Relaxed structures from a DFT study of interstitial H in In2O3 (Ia-3)

They can include metastable forms and reference structures, such as a clean host or a free molecule. Learned potentials proposed many of the starting structures, and made any amorphous part.

A periodic cell (HIn64O96, charge +1), relaxed in HSE06:
161
Lattice="-10.1395 0 10.1395 -10.1395 0 -10.1395 0 -10.1395 -10.1395" pbc="T T T"
O -8.941 -9.022 -16.767
O -11.705 -8.941 -16.345
In -10.126 -7.601 -15.543
In -7.596 -9.802 -15.204
O -13.64 -8.945 -14.095
O -9.025 -8.58 -14.011
O -11.256 -6.64 -14.016
O -6.262 -9.019 -13.629
In -12.674 -7.607 -12.67
In -7.622 -7.596 -12.692
In -10.49 -5.068 -12.675
O -11.33 -9.028 -11.702
O -8.958 -6.186 -11.709
O -6.211 -6.606 -11.373
O -14.094 -8.578 -11.335
O -11.71 -6.265 -11.255
O -11.258 -3.502 -11.332
O -8.561 -8.938 -11.241
O -3.939 -8.587 -11.238
In -10.147 -7.607 -10.48
In -2.445 -9.827 -10.219
In -7.636 -5.389 -10.158
In -12.677 -9.8 -10.138
In -12.677 -4.729 -10.141
In -5.125 -7.532 -9.865
In -15.208 -7.606 -9.796
In -10.135 -2.538 -9.798
O -16.774 -8.947 -9.021
O -6.544 -8.931 -9.043
O -1.112 -8.569 -8.966
O -13.646 -6.261 -9.02
O -3.526 -6.348 -9.037
O -8.58 -3.871 -9.021
O -11.7 -1.19 -9.015
O -11.257 -8.577 -8.941
O -9.022 -6.635 -8.949
O -14.094 -3.496 -8.941
O -14.014 -9.024 -8.573
O -16.404 -6.184 -8.574
O -6.276 -6.169 -8.594
O -11.334 -3.957 -8.575
O -8.939 -1.115 -8.576
O -3.7 -9.269 -8.393
H -3.322 -9.942 -7.788
In -17.736 -7.605 -7.601
In -12.677 -7.605 -7.603
In -7.611 -7.584 -7.607
In -2.456 -7.536 -7.606
In -14.87 -5.071 -7.605
In -9.798 -5.066 -7.599
In -4.737 -5.078 -7.594
In -12.662 -2.558 -7.597
In -7.601 -2.534 -7.603
In -10.459 -0.001 -7.601
O -14.013 -1.069 -6.672
O -8.939 -9.019 -6.649
O -11.337 -6.182 -6.635
O -1.176 -6.159 -6.618
O -6.268 -3.96 -6.634
O -16.405 -3.949 -6.639
O -16.319 -8.579 -6.257
O -6.2 -8.571 -6.272
O -3.943 -6.651 -6.282
O -14.093 -6.63 -6.256
O -9.027 -3.498 -6.265
O -11.264 -1.56 -6.262
O -11.709 -8.944 -6.176
O -18.71 -6.266 -6.187
O -8.575 -6.26 -6.186
O -13.65 -3.864 -6.18
O -3.508 -3.885 -6.185
O -6.633 -1.197 -6.185
In -10.146 -7.599 -5.415
In -15.21 -2.541 -5.411
In -5.071 -2.536 -5.413
In -7.625 -9.784 -5.054
In -12.675 -5.412 -5.068
In -2.54 -5.41 -5.057
In -17.751 -4.724 -5.072
In -7.607 -4.723 -5.066
In -12.66 -0.339 -5.05
In -15.211 -7.604 -4.722
In -5.064 -7.607 -4.73
In -10.137 -2.534 -4.724
O -16.779 -6.26 -3.967
O -6.631 -6.267 -3.963
O -11.709 -3.872 -3.958
O -1.569 -3.876 -3.954
O -8.57 -1.194 -3.95
O -13.645 -8.945 -3.915
O -9.027 -8.564 -3.879
O -11.257 -6.629 -3.873
O -16.332 -3.496 -3.88
O -6.184 -3.504 -3.874
O -14.092 -1.564 -3.892
O -3.958 -1.564 -3.877
O -6.262 -9.024 -3.514
O -14.02 -6.186 -3.494
O -3.877 -6.188 -3.509
O -19.088 -3.952 -3.505
O -8.946 -3.953 -3.504
O -11.331 -1.116 -3.499
In -15.56 -5.049 -2.556
In -12.677 -7.588 -2.53
In -7.598 -7.6 -2.538
In -10.483 -5.064 -2.537
In -5.414 -5.071 -2.537
In -17.75 -2.529 -2.535
In -12.676 -2.537 -2.536
In -7.604 -2.539 -2.535
In -2.538 -2.543 -2.543
In -14.868 -0.001 -2.535
In -9.793 -0.003 -2.528
In -4.729 -0.005 -2.528
O -11.316 -9.006 -1.599
O -8.943 -6.18 -1.57
O -14.019 -3.959 -1.567
O -3.877 -3.955 -1.566
O -16.404 -1.114 -1.569
O -6.257 -1.119 -1.556
O -6.182 -6.636 -1.197
O -11.259 -3.507 -1.197
O -19.167 -1.56 -1.193
O -9.024 -1.567 -1.195
O -8.568 -8.944 -1.122
O -11.708 -6.265 -1.108
O -16.782 -3.867 -1.12
O -6.634 -3.874 -1.112
O -13.645 -1.201 -1.118
O -3.495 -1.196 -1.125
In -10.119 -7.593 -0.353
In -15.21 -2.54 -0.343
In -5.069 -2.541 -0.342
In -7.6 -5.414 -0.002
In -12.68 -4.735 -0.005
In -17.738 -0.342 -0.002
In -7.606 -0.345 -0.013
In -10.149 -2.534 0.337
O -8.585 -3.875 1.105
O -11.709 -1.204 1.116
O -9.02 -6.637 1.197
O -14.097 -3.547 1.192
O -16.317 -1.572 1.194
O -6.213 -1.576 1.197
O -11.345 -3.973 1.56
O -8.94 -1.104 1.563
In -9.786 -5.067 2.528
In -7.63 -2.557 2.532
In -12.675 -2.546 2.537
In -15.548 -0.003 2.535
In -10.489 -0.001 2.537
In -5.563 -0.043 2.571
O -14.011 -1.122 3.503
O -9.033 -3.508 3.874
O -11.255 -1.568 3.875
O -6.668 -1.217 3.985
In -12.676 -0.343 5.076
In -10.145 -2.535 5.414
O -8.58 -1.193 6.184
O -11.336 -1.115 6.64
In -9.785 -0.002 7.594

A periodic cell (HIn64O96, charge +1), relaxed in DD-r2SCAN (23.2% exact exchange):
161
Lattice="-10.079 0 10.079 -10.079 0 -10.079 0 -10.079 -10.079" pbc="T T T"
O -8.885 -8.97 -16.666
O -11.638 -8.884 -16.248
In -10.065 -7.556 -15.449
In -7.549 -9.743 -15.113
O -13.557 -8.889 -14.013
O -8.973 -8.529 -13.925
O -11.185 -6.601 -13.929
O -6.225 -8.968 -13.547
In -12.598 -7.561 -12.594
In -7.575 -7.551 -12.615
In -10.425 -5.037 -12.598
O -11.263 -8.976 -11.632
O -8.9 -6.146 -11.639
O -14.011 -8.526 -11.269
O -6.167 -6.57 -11.304
O -11.187 -3.481 -11.266
O -8.508 -8.882 -11.171
O -3.914 -8.537 -11.177
O -11.639 -6.23 -11.184
In -10.085 -7.561 -10.417
In -2.428 -9.769 -10.162
In -12.6 -9.742 -10.077
In -7.586 -5.358 -10.096
In -12.6 -4.701 -10.08
In -5.088 -7.493 -9.801
In -15.116 -7.561 -9.738
In -10.074 -2.523 -9.739
O -16.673 -8.891 -8.969
O -6.506 -8.879 -8.99
O -3.502 -6.307 -8.987
O -13.563 -6.226 -8.969
O -8.526 -3.846 -8.969
O -11.632 -1.184 -8.962
O -11.186 -8.526 -8.885
O -1.103 -8.519 -8.912
O -8.969 -6.596 -8.893
O -14.012 -3.475 -8.885
O -13.927 -8.973 -8.521
O -16.308 -6.144 -8.523
O -6.237 -6.132 -8.541
O -11.266 -3.935 -8.523
O -8.884 -1.106 -8.524
O -3.684 -9.202 -8.354
H -3.299 -9.868 -7.753
In -17.629 -7.56 -7.555
In -12.6 -7.559 -7.558
In -7.563 -7.54 -7.562
In -2.438 -7.486 -7.563
In -14.78 -5.041 -7.559
In -9.739 -5.036 -7.554
In -12.586 -2.543 -7.551
In -7.555 -2.519 -7.557
In -10.396 0 -7.556
In -4.708 -5.047 -7.548
O -8.881 -8.969 -6.609
O -11.27 -6.142 -6.596
O -1.168 -6.118 -6.577
O -16.308 -3.929 -6.599
O -6.232 -3.94 -6.595
O -13.928 -1.059 -6.633
O -16.218 -8.527 -6.222
O -6.157 -8.52 -6.236
O -14.011 -6.59 -6.221
O -3.919 -6.612 -6.247
O -8.975 -3.477 -6.229
O -11.193 -1.55 -6.226
O -11.638 -8.888 -6.136
O -18.596 -6.23 -6.147
O -8.522 -6.225 -6.146
O -3.486 -3.86 -6.145
O -13.566 -3.838 -6.14
O -6.594 -1.192 -6.145
In -10.083 -7.554 -5.382
In -15.119 -2.525 -5.377
In -5.04 -2.521 -5.379
In -7.577 -9.727 -5.024
In -12.598 -5.379 -5.038
In -2.524 -5.377 -5.026
In -17.643 -4.697 -5.04
In -7.561 -4.696 -5.036
In -12.583 -0.335 -5.02
In -15.118 -7.558 -4.694
In -5.032 -7.562 -4.702
In -10.076 -2.518 -4.696
O -13.562 -8.889 -3.895
O -8.973 -8.512 -3.854
O -16.677 -6.225 -3.945
O -6.59 -6.232 -3.943
O -1.558 -3.851 -3.933
O -11.638 -3.846 -3.937
O -16.23 -3.475 -3.854
O -14.009 -1.554 -3.867
O -3.937 -1.555 -3.85
O -8.517 -1.189 -3.929
O -11.186 -6.59 -3.848
O -6.144 -3.483 -3.848
O -6.225 -8.973 -3.492
O -13.932 -6.146 -3.473
O -3.85 -6.148 -3.487
O -18.971 -3.931 -3.482
O -8.889 -3.932 -3.483
O -11.264 -1.106 -3.478
In -7.551 -7.555 -2.523
In -12.6 -7.543 -2.516
In -15.465 -5.02 -2.539
In -10.418 -5.034 -2.522
In -5.38 -5.041 -2.522
In -17.643 -2.515 -2.519
In -12.599 -2.522 -2.52
In -7.557 -2.523 -2.519
In -2.522 -2.529 -2.528
In -14.778 -0.001 -2.519
In -9.734 -0.002 -2.513
In -4.7 -0.005 -2.513
O -11.247 -8.953 -1.592
O -8.885 -6.14 -1.561
O -13.932 -3.938 -1.558
O -3.851 -3.935 -1.556
O -16.307 -1.105 -1.56
O -6.221 -1.109 -1.547
O -6.141 -6.597 -1.192
O -11.188 -3.485 -1.192
O -19.055 -1.551 -1.187
O -8.971 -1.558 -1.189
O -8.514 -8.889 -1.113
O -11.637 -6.23 -1.098
O -16.68 -3.842 -1.11
O -6.594 -3.849 -1.103
O -13.562 -1.195 -1.109
O -3.474 -1.192 -1.115
In -10.057 -7.548 -0.351
In -15.118 -2.524 -0.339
In -5.037 -2.526 -0.339
In -7.553 -5.381 -0.002
In -12.603 -4.707 -0.005
In -17.63 -0.339 -0.002
In -7.56 -0.343 -0.012
In -10.087 -2.519 0.336
O -8.532 -3.85 1.096
O -11.639 -1.199 1.107
O -8.969 -6.598 1.192
O -14.014 -3.524 1.187
O -16.217 -1.562 1.19
O -6.17 -1.568 1.192
O -11.278 -3.952 1.552
O -8.883 -1.095 1.556
In -9.726 -5.036 2.514
In -12.598 -2.53 2.522
In -7.582 -2.542 2.517
In -15.454 -0.003 2.521
In -10.424 -0.001 2.522
In -5.526 -0.043 2.556
O -13.925 -1.113 3.483
O -8.98 -3.487 3.85
O -11.185 -1.559 3.851
O -6.628 -1.212 3.964
In -12.6 -0.34 5.046
In -10.083 -2.52 5.382
O -8.527 -1.188 6.145
O -11.27 -1.106 6.601
In -9.725 -0.002 7.548

A periodic cell (HIn64O96, charge +1), relaxed in r2SCAN:
161
Lattice="-10.1569 0 10.1569 -10.1569 0 -10.1569 0 -10.1569 -10.1569" pbc="T T T"
O -8.954 -9.038 -16.797
O -11.728 -8.955 -16.374
In -10.143 -7.614 -15.569
In -7.608 -9.818 -15.23
O -13.66 -8.96 -14.12
O -9.041 -8.594 -14.034
O -11.273 -6.653 -14.038
O -6.272 -9.036 -13.651
In -12.695 -7.62 -12.691
In -7.634 -7.609 -12.714
In -10.506 -5.076 -12.696
O -11.349 -9.044 -11.723
O -8.971 -6.196 -11.731
O -14.118 -8.591 -11.355
O -6.218 -6.62 -11.392
O -11.275 -3.506 -11.352
O -8.573 -8.952 -11.26
O -3.944 -8.601 -11.26
O -11.73 -6.277 -11.273
In -10.163 -7.62 -10.498
In -12.697 -9.817 -10.155
In -2.447 -9.844 -10.238
In -7.646 -5.4 -10.175
In -12.698 -4.736 -10.158
In -5.129 -7.548 -9.878
In -15.233 -7.619 -9.813
In -10.152 -2.543 -9.814
O -6.558 -8.947 -9.06
O -3.528 -6.354 -9.055
O -16.803 -8.961 -9.037
O -11.274 -8.59 -8.955
O -1.111 -8.584 -8.981
O -9.037 -6.648 -8.964
O -13.666 -6.273 -9.036
O -8.591 -3.877 -9.037
O -14.118 -3.501 -8.955
O -11.722 -1.193 -9.029
O -14.036 -9.041 -8.585
O -16.432 -6.193 -8.587
O -6.284 -6.18 -8.607
O -11.352 -3.964 -8.588
O -8.953 -1.116 -8.589
O -3.71 -9.277 -8.415
H -3.323 -9.949 -7.808
In -17.765 -7.618 -7.614
In -12.698 -7.618 -7.616
In -7.622 -7.599 -7.621
In -2.458 -7.546 -7.622
In -14.894 -5.08 -7.618
In -9.813 -5.075 -7.613
In -4.743 -5.087 -7.606
In -12.683 -2.562 -7.609
In -7.613 -2.539 -7.616
In -10.476 0 -7.614
O -8.952 -9.036 -6.661
O -16.433 -3.958 -6.652
O -14.037 -1.07 -6.684
O -11.355 -6.191 -6.648
O -1.176 -6.167 -6.629
O -6.278 -3.969 -6.647
O -16.345 -8.592 -6.269
O -6.207 -8.585 -6.283
O -3.948 -6.665 -6.294
O -14.118 -6.643 -6.268
O -9.043 -3.503 -6.276
O -11.281 -1.564 -6.273
O -11.729 -8.959 -6.185
O -18.738 -6.277 -6.196
O -8.586 -6.272 -6.196
O -13.67 -3.87 -6.189
O -3.512 -3.891 -6.193
O -6.645 -1.2 -6.195
In -10.161 -7.612 -5.424
In -15.235 -2.545 -5.42
In -5.079 -2.54 -5.422
In -7.636 -9.801 -5.063
In -12.696 -5.421 -5.076
In -2.543 -5.42 -5.065
In -17.78 -4.732 -5.08
In -7.619 -4.732 -5.075
In -12.68 -0.339 -5.059
In -15.235 -7.617 -4.73
In -5.071 -7.621 -4.738
In -10.153 -2.538 -4.732
O -16.807 -6.272 -3.974
O -6.642 -6.278 -3.972
O -11.729 -3.878 -3.966
O -1.572 -3.882 -3.962
O -8.582 -1.197 -3.958
O -13.665 -8.959 -3.923
O -9.042 -8.577 -3.884
O -11.274 -6.642 -3.878
O -16.358 -3.5 -3.885
O -6.193 -3.509 -3.879
O -14.116 -1.568 -3.897
O -3.966 -1.567 -3.881
O -6.272 -9.041 -3.518
O -14.042 -6.194 -3.499
O -3.882 -6.198 -3.513
O -19.119 -3.96 -3.508
O -8.959 -3.961 -3.509
O -11.349 -1.117 -3.503
In -15.586 -5.058 -2.56
In -12.698 -7.6 -2.534
In -7.609 -7.613 -2.543
In -10.499 -5.073 -2.541
In -5.422 -5.08 -2.541
In -17.78 -2.534 -2.539
In -12.697 -2.541 -2.54
In -7.615 -2.543 -2.538
In -2.542 -2.548 -2.547
In -14.892 -0.001 -2.539
In -9.809 -0.003 -2.532
In -4.736 -0.004 -2.531
O -11.334 -9.02 -1.605
O -8.955 -6.189 -1.575
O -14.041 -3.967 -1.571
O -3.882 -3.964 -1.569
O -16.432 -1.115 -1.573
O -6.268 -1.12 -1.56
O -6.19 -6.649 -1.199
O -11.276 -3.511 -1.2
O -19.2 -1.564 -1.195
O -9.039 -1.571 -1.197
O -8.579 -8.959 -1.123
O -11.727 -6.276 -1.108
O -16.81 -3.873 -1.121
O -6.646 -3.88 -1.113
O -13.666 -1.203 -1.119
O -3.499 -1.2 -1.124
In -10.134 -7.606 -0.354
In -15.235 -2.544 -0.343
In -5.076 -2.545 -0.342
In -7.611 -5.423 -0.002
In -12.701 -4.743 -0.005
In -17.767 -0.343 -0.002
In -7.618 -0.346 -0.012
In -10.165 -2.538 0.339
O -8.597 -3.881 1.105
O -11.73 -1.207 1.118
O -9.036 -6.65 1.2
O -14.121 -3.55 1.196
O -16.343 -1.576 1.198
O -6.22 -1.581 1.2
O -11.363 -3.981 1.565
O -8.954 -1.104 1.568
In -9.8 -5.075 2.532
In -7.641 -2.561 2.537
In -12.696 -2.55 2.542
In -15.574 -0.003 2.54
In -10.506 -0.001 2.542
In -5.57 -0.043 2.575
O -14.034 -1.123 3.508
O -9.049 -3.513 3.881
O -11.273 -1.572 3.882
O -6.681 -1.221 3.994
In -12.697 -0.343 5.086
In -10.162 -2.539 5.424
O -8.592 -1.196 6.194
O -11.356 -1.116 6.654
In -9.8 -0.002 7.607
